Relaxed structures: P63/mmc BN(0001) on I4/mmm Bi2O2Te(101)

15 cells of BN(0001) on 3 of Bi2O2Te(101), with [7-2-50] along [1-3-1]; the film is strained by +2.3% and −4.6% in the plane and −0.1% along its normal. The learned potential PET-MAD placed the film on the substrate, for up to three pairs of terminations. DFT then relaxed up to 6 Å on each side of the interface, with the rest of the substrate held and the rest of the film rigid, and the same atoms of each slab alone.

The interface (90 B, 36 Bi, 90 N, 36 O and 18 Te atoms), relaxed in r2SCAN+rVV10:
270
Lattice="-5.9695 -6.6526 0 5.9695 -6.6526 0 0 0 53.76" pbc="T T F"
Bi -0.01 -11.806 6.532
Bi -1.999 -5.154 6.532
Bi 1.98 -5.153 6.532
O -1.991 -10.66 6.789
O 1.988 -10.66 6.789
O -0.001 -4.007 6.789
Te -3.979 -7.37 7.462
Te 0.001 -7.369 7.462
Te 3.98 -7.369 7.462
O -0.001 -11.046 8.578
O -1.99 -4.393 8.578
O 1.989 -4.393 8.578
Bi -1.991 -9.888 8.81
Bi 1.988 -9.888 8.81
Bi -0.002 -3.235 8.81
Bi -0.001 -12.829 10.129
Bi -1.99 -6.176 10.129
Bi 1.989 -6.176 10.129
O -3.978 -4.953 10.437
O 0.002 -4.953 10.437
O 3.981 -4.953 10.437
Te -3.98 -8.544 11.371
Te 0 -8.544 11.371
Te 3.98 -8.544 11.371
O 0 -12.168 12.32
O -1.99 -5.515 12.32
O 1.99 -5.515 12.32
Bi -1.99 -10.995 12.688
Bi 1.99 -10.995 12.688
Bi 0 -4.343 12.688
Bi -1.99 -7.283 13.851
Bi 1.99 -7.283 13.851
Bi 0 -0.63 13.851
O -3.98 -6.11 14.219
O 0 -6.11 14.219
O 3.98 -6.11 14.219
Te 0 -9.734 15.168
Te -1.99 -3.082 15.168
Te 1.99 -3.082 15.168
O -1.99 -6.705 16.118
O 1.99 -6.705 16.118
O 0 -0.053 16.118
Bi -3.98 -5.533 16.485
Bi 0 -5.533 16.485
Bi 3.98 -5.533 16.485
Bi -1.99 -8.473 17.649
Bi 1.99 -8.473 17.649
Bi 0 -1.821 17.649
O -3.98 -7.301 18.017
O 0 -7.301 18.017
O 3.98 -7.301 18.017
Te 0 -10.925 18.966
Te -1.99 -4.272 18.966
Te 1.99 -4.272 18.966
O -1.99 -7.896 19.915
O 1.99 -7.896 19.915
O 0 -1.243 19.915
Bi -3.98 -6.723 20.283
Bi 0 -6.723 20.283
Bi 3.98 -6.723 20.283
Bi -1.99 -9.664 21.446
Bi 1.99 -9.664 21.446
Bi 0 -3.011 21.446
O -3.98 -8.491 21.814
O 0 -8.491 21.814
O 3.98 -8.491 21.814
Te 0 -12.128 22.742
Te -1.987 -5.475 22.743
Te 1.986 -5.474 22.743
O -1.99 -9.059 23.696
O 1.99 -9.059 23.696
O -0.002 -2.409 23.7
Bi -3.977 -7.834 23.986
Bi 0.001 -7.83 23.984
Bi 3.977 -7.833 23.985
Bi -1.988 -10.788 25.345
Bi 1.989 -10.788 25.346
Bi 0 -4.136 25.345
O 0 -9.61 25.546
O -1.992 -2.964 25.553
O 1.994 -2.966 25.556
Te -0.001 -13.291 26.694
Te -1.995 -6.621 26.676
Te 1.993 -6.622 26.678
O -1.979 -10.025 27.368
O 1.978 -10.025 27.368
O -0.001 -3.372 27.371
Bi -3.979 -8.846 27.581
Bi 0 -8.836 27.572
Bi 3.977 -8.846 27.58
B -0.013 -11.334 30.744
N -0.013 -9.872 30.745
N -1.208 -7.658 30.734
N 1.18 -7.655 30.735
B -2.401 -6.892 30.743
B -0.015 -6.892 30.725
B 2.375 -6.892 30.743
N -2.404 -5.438 30.745
N -0.014 -5.439 30.724
N 2.374 -5.438 30.745
B -1.208 -4.683 30.733
B 1.179 -4.682 30.734
N -0.015 -1.005 30.741
N -2.402 -9.872 30.79
N 2.375 -9.872 30.792
B -3.595 -9.114 30.797
B -1.209 -9.114 30.767
B 1.184 -9.112 30.769
B 3.568 -9.114 30.797
N -3.597 -7.654 30.781
N 3.569 -7.656 30.779
B -4.792 -6.892 30.752
B 4.763 -6.891 30.75
N -4.789 -5.439 30.755
N 4.761 -5.437 30.751
B -3.597 -4.679 30.753
B 3.567 -4.679 30.752
N -1.207 -3.221 30.76
N 1.181 -3.221 30.762
B -0.013 -2.462 30.758
N -0.031 -11.273 34.011
B -2.422 -9.818 34.014
B -0.033 -9.816 34.013
B 2.357 -9.816 34.014
N -3.615 -9.056 34.015
N -1.228 -9.057 34.013
N 1.162 -9.057 34.013
N 3.552 -9.057 34.015
B -3.614 -7.598 34.015
B -1.225 -7.6 34.013
B 1.161 -7.6 34.013
B 3.548 -7.599 34.014
N -4.809 -6.839 34.013
N -2.419 -6.841 34.014
N -0.032 -6.838 34.012
N 2.354 -6.839 34.015
N 4.741 -6.84 34.013
B -4.808 -5.382 34.013
B -2.423 -5.383 34.013
B -0.033 -5.38 34.013
B 2.357 -5.381 34.014
B 4.745 -5.382 34.011
N -3.615 -4.62 34.015
N -1.228 -4.623 34.014
N 1.162 -4.622 34.015
N 3.551 -4.623 34.016
B -1.224 -3.166 34.014
B 1.161 -3.164 34.014
N -0.032 -2.403 34.013
B -0.034 -0.946 34.013
B -0.028 -11.382 37.264
N -2.415 -9.925 37.264
N -0.028 -9.925 37.264
N 2.36 -9.925 37.264
B -3.609 -9.165 37.264
B -1.222 -9.165 37.264
B 1.166 -9.165 37.264
B 3.554 -9.165 37.264
N -3.609 -7.708 37.264
N -1.221 -7.708 37.264
N 1.166 -7.708 37.264
N 3.554 -7.708 37.264
B -4.803 -6.947 37.264
B -2.415 -6.947 37.264
B -0.028 -6.947 37.264
B 2.36 -6.947 37.264
B 4.748 -6.947 37.264
N -4.803 -5.49 37.264
N -2.415 -5.49 37.264
N -0.028 -5.49 37.264
N 2.36 -5.49 37.264
N 4.748 -5.49 37.264
B -3.609 -4.73 37.264
B -1.221 -4.73 37.264
B 1.166 -4.73 37.264
B 3.554 -4.73 37.264
N -1.221 -3.272 37.264
N 1.166 -3.272 37.264
B -0.028 -2.512 37.264
N -0.028 -1.055 37.264
N -0.028 -11.377 40.498
B -2.416 -9.92 40.498
B -0.028 -9.92 40.498
B 2.36 -9.92 40.498
N -3.61 -9.16 40.498
N -1.222 -9.16 40.498
N 1.165 -9.16 40.498
N 3.553 -9.16 40.498
B -3.61 -7.702 40.498
B -1.222 -7.702 40.498
B 1.166 -7.702 40.498
B 3.553 -7.702 40.498
N -4.804 -6.942 40.498
N -2.416 -6.942 40.498
N -0.028 -6.942 40.498
N 2.359 -6.942 40.498
N 4.747 -6.942 40.498
B -4.804 -5.485 40.498
B -2.416 -5.485 40.498
B -0.028 -5.485 40.498
B 2.359 -5.485 40.498
B 4.747 -5.485 40.498
N -3.61 -4.724 40.498
N -1.222 -4.724 40.498
N 1.165 -4.724 40.498
N 3.553 -4.724 40.498
B -1.222 -3.267 40.498
B 1.166 -3.267 40.498
N -0.028 -2.507 40.498
B -0.028 -1.05 40.498
B -0.03 -11.398 43.812
N -2.418 -9.942 43.814
N -0.031 -9.942 43.814
N 2.357 -9.942 43.814
B -3.612 -9.181 43.812
B -1.224 -9.181 43.812
B 1.164 -9.181 43.812
B 3.552 -9.181 43.812
N -3.612 -7.724 43.814
N -1.224 -7.724 43.814
N 1.163 -7.724 43.814
N 3.551 -7.724 43.814
B -4.805 -6.963 43.812
B -2.418 -6.963 43.812
B -0.03 -6.963 43.812
B 2.358 -6.963 43.812
B 4.746 -6.963 43.812
N -4.806 -5.507 43.814
N -2.418 -5.507 43.814
N -0.03 -5.507 43.814
N 2.357 -5.507 43.814
N 4.745 -5.507 43.814
B -3.612 -4.746 43.812
B -1.224 -4.746 43.812
B 1.164 -4.746 43.812
B 3.552 -4.746 43.812
N -1.224 -3.289 43.814
N 1.163 -3.289 43.814
B -0.03 -2.528 43.812
N -0.031 -1.071 43.814
N -0.02 -11.342 47.14
B -2.407 -9.884 47.141
B -0.019 -9.884 47.141
B 2.368 -9.884 47.141
N -3.601 -9.124 47.14
N -1.214 -9.124 47.14
N 1.174 -9.124 47.14
N 3.562 -9.124 47.14
B -3.601 -7.666 47.141
B -1.213 -7.666 47.141
B 1.174 -7.666 47.141
B 3.562 -7.666 47.141
N -4.795 -6.907 47.14
N -2.407 -6.907 47.14
N -0.02 -6.907 47.14
N 2.368 -6.907 47.14
N 4.756 -6.907 47.14
B -4.795 -5.449 47.141
B -2.407 -5.449 47.141
B -0.019 -5.449 47.141
B 2.368 -5.449 47.141
B 4.756 -5.449 47.141
N -3.601 -4.689 47.14
N -1.214 -4.689 47.14
N 1.174 -4.689 47.14
N 3.562 -4.689 47.14
B -1.213 -3.231 47.141
B 1.174 -3.231 47.141
N -0.02 -2.472 47.14
B -0.019 -1.014 47.141

The strained slab of P63/mmc BN(0001) alone (90 B and 90 N atoms), relaxed in r2SCAN+rVV10:
180
Lattice="-5.9695 -6.6526 0 5.9695 -6.6526 0 0 0 30.24" pbc="T T F"
B -0.02 -11.4 6.862
N -2.407 -9.941 6.864
N -0.019 -9.942 6.864
N 2.368 -9.942 6.864
B -3.601 -9.182 6.863
B -1.213 -9.182 6.863
B 1.174 -9.182 6.863
B 3.562 -9.182 6.863
N -3.601 -7.724 6.864
N -1.214 -7.724 6.864
N 1.174 -7.724 6.864
N 3.562 -7.724 6.864
B -4.795 -6.965 6.863
B -2.407 -6.964 6.863
B -0.019 -6.964 6.863
B 2.368 -6.964 6.863
B 4.756 -6.964 6.863
N -4.795 -5.507 6.864
N -2.407 -5.507 6.864
N -0.02 -5.506 6.864
N 2.368 -5.506 6.864
N 4.756 -5.507 6.864
B -3.601 -4.747 6.863
B -1.213 -4.747 6.863
B 1.175 -4.747 6.863
B 3.562 -4.747 6.862
N -1.214 -3.289 6.864
N 1.174 -3.289 6.865
B -0.019 -2.529 6.863
N -0.02 -1.072 6.864
N -0.028 -11.306 10.181
B -2.416 -9.849 10.182
B -0.028 -9.849 10.182
B 2.36 -9.849 10.182
N -3.61 -9.089 10.181
N -1.222 -9.089 10.181
N 1.166 -9.089 10.181
N 3.553 -9.089 10.181
B -3.609 -7.632 10.182
B -1.222 -7.632 10.182
B 1.166 -7.632 10.182
B 3.554 -7.632 10.182
N -4.804 -6.872 10.181
N -2.416 -6.871 10.181
N -0.028 -6.872 10.181
N 2.36 -6.872 10.181
N 4.747 -6.871 10.181
B -4.804 -5.414 10.182
B -2.416 -5.414 10.182
B -0.028 -5.415 10.182
B 2.36 -5.414 10.182
B 4.747 -5.414 10.182
N -3.61 -4.654 10.181
N -1.222 -4.654 10.181
N 1.166 -4.654 10.181
N 3.553 -4.654 10.181
B -1.222 -3.197 10.182
B 1.166 -3.197 10.182
N -0.028 -2.436 10.181
B -0.028 -0.979 10.182
B -0.029 -11.317 13.501
N -2.417 -9.86 13.502
N -0.029 -9.86 13.502
N 2.359 -9.86 13.502
B -3.611 -9.1 13.501
B -1.223 -9.1 13.501
B 1.165 -9.1 13.501
B 3.553 -9.1 13.501
N -3.611 -7.643 13.502
N -1.223 -7.643 13.502
N 1.165 -7.643 13.502
N 3.553 -7.643 13.502
B -4.804 -6.882 13.501
B -2.417 -6.882 13.501
B -0.029 -6.882 13.501
B 2.359 -6.882 13.501
B 4.747 -6.882 13.501
N -4.804 -5.425 13.502
N -2.417 -5.425 13.502
N -0.029 -5.425 13.502
N 2.359 -5.425 13.502
N 4.747 -5.425 13.502
B -3.611 -4.665 13.501
B -1.223 -4.665 13.501
B 1.165 -4.665 13.501
B 3.553 -4.665 13.501
N -1.223 -3.208 13.502
N 1.165 -3.207 13.502
B -0.029 -2.447 13.501
N -0.029 -0.99 13.502
N -0.03 -11.312 16.735
B -2.417 -9.855 16.735
B -0.03 -9.855 16.735
B 2.358 -9.855 16.735
N -3.611 -9.095 16.735
N -1.224 -9.095 16.735
N 1.164 -9.095 16.735
N 3.552 -9.095 16.735
B -3.611 -7.637 16.735
B -1.223 -7.637 16.735
B 1.164 -7.637 16.735
B 3.552 -7.637 16.735
N -4.805 -6.877 16.735
N -2.417 -6.877 16.735
N -0.03 -6.877 16.735
N 2.358 -6.877 16.735
N 4.746 -6.877 16.735
B -4.805 -5.42 16.735
B -2.417 -5.42 16.735
B -0.03 -5.42 16.735
B 2.358 -5.42 16.735
B 4.746 -5.42 16.735
N -3.611 -4.66 16.735
N -1.224 -4.66 16.735
N 1.164 -4.659 16.735
N 3.552 -4.659 16.735
B -1.223 -3.202 16.735
B 1.164 -3.202 16.735
N -0.03 -2.442 16.735
B -0.03 -0.985 16.735
B -0.031 -11.333 20.05
B -3.613 -9.116 20.05
B -1.225 -9.116 20.05
B 1.163 -9.116 20.05
B 3.55 -9.116 20.05
B -4.807 -6.898 20.05
B -2.419 -6.898 20.05
B -0.031 -6.898 20.05
B 2.357 -6.898 20.05
B 4.744 -6.898 20.05
B -3.613 -4.681 20.05
B -1.225 -4.681 20.05
B 1.163 -4.681 20.05
B 3.55 -4.681 20.05
B -0.031 -2.463 20.05
N -2.42 -9.877 20.051
N -0.032 -9.877 20.051
N 2.356 -9.877 20.051
N -3.614 -7.659 20.051
N -1.226 -7.659 20.051
N 1.162 -7.659 20.051
N 3.55 -7.659 20.051
N -4.807 -5.442 20.051
N -2.42 -5.442 20.051
N -0.032 -5.442 20.051
N 2.356 -5.442 20.051
N 4.744 -5.442 20.051
N -1.226 -3.224 20.051
N 1.162 -3.224 20.051
N -0.032 -1.006 20.051
N -0.021 -11.277 23.377
B -2.409 -9.819 23.378
B -0.021 -9.819 23.378
B 2.367 -9.819 23.378
N -3.603 -9.059 23.377
N -1.215 -9.059 23.377
N 1.173 -9.059 23.377
N 3.561 -9.059 23.377
B -3.602 -7.601 23.378
B -1.215 -7.601 23.378
B 1.173 -7.601 23.378
B 3.561 -7.601 23.378
N -4.797 -6.842 23.377
N -2.409 -6.842 23.377
N -0.021 -6.842 23.377
N 2.367 -6.842 23.377
N 4.755 -6.842 23.377
B -4.796 -5.384 23.378
B -2.409 -5.384 23.378
B -0.021 -5.384 23.378
B 2.367 -5.384 23.378
B 4.755 -5.384 23.378
N -3.603 -4.624 23.377
N -1.215 -4.624 23.377
N 1.173 -4.624 23.377
N 3.561 -4.624 23.377
B -1.215 -3.166 23.378
B 1.173 -3.166 23.378
N -0.021 -2.407 23.377
B -0.021 -0.949 23.378
